Computed properties of Rb2AuCuS2 (C2/m)

This crystal was derived from Rb2AuCuTe2 (C2/m; itself a constructed crystal) by replacing Te by S.

We optimised the atoms and lattice with plane-wave HSE06 in our DFT code, keeping the symmetry. For comparison we relaxed it with r2SCAN (our DFT code), the machine-learned potential PET-OMAD-S and PBEsol (our DFT code).

Computing times, on virtual CPUs of a shared AMD EPYC server
Method | k-points | One run
HSE06 (our DFT code) | 5×5×5 | 69 s on 2 CPUs
PBEsol (our DFT code) | 5×5×5 | 33 s on 1 CPU
r2SCAN (our DFT code) | 5×5×5 | 53 s on 1 CPU
B1WC (VASP) | 3×3×3 | not given
PET-OMAD-S | n/a | under 1 s on 1 CPU
One run is the wall time to compute the 6-atom cell from scratch, at fixed geometry with those k-points, plus any analysis of its bands, orbitals and charges, which differs between methods.

The formation energy's elemental references include the S8 molecule.

Monoclinic, C2/m (No. 12), with a = 14.655 Å, b = 5.068 Å, c = 5.334 Å, β = 90.6°
Cu 2a (0, 0, 0)
Rb 4i (0.3499, 0, 0.252)
S 4i (0.1234, 0, 0.227)
Au 2c (0, 0, 1/2)

At 0 K, HSE06 finds no imaginary vibration at the zone centre.

Property | HSE06 | r2SCAN | PET-OMAD-S | PBEsol
Band gap (eV) | 2.46 | 1.69 | n/a | 1.33
Formation energy (eV/atom) | −0.849 | −0.890 | −0.727 | −0.736
Volume per atom (Å³) | 33.01 | 31.85 | 31.05 | 31.17
Mean static permittivity | n/a | n/a | n/a | 9.3
Bulk modulus (GPa) | n/a | n/a | 17 | 18
Harmonic-mean electron mass (m_e) | n/a | 0.376 | n/a | 0.325
Long-wavelength refractive index | n/a | n/a | n/a | 2.20
Shear modulus (GPa) | n/a | n/a | 7 | 7
Debye temperature from elasticity (K) | n/a | n/a | 137 | 137
Highest TO phonon at Γ (cm⁻¹) | 394 | 396 | 398 | 404

In HSE06 the gap is nearly direct. SOGGA11 in the program VASP disagrees on the volume per atom, giving 39.92 Å³. PBEsol+D3(BJ) in the program GPAW has no result, as it relaxes the crystal to another structure. mBJ in the program VASP has no result, as it failed a test of convergence.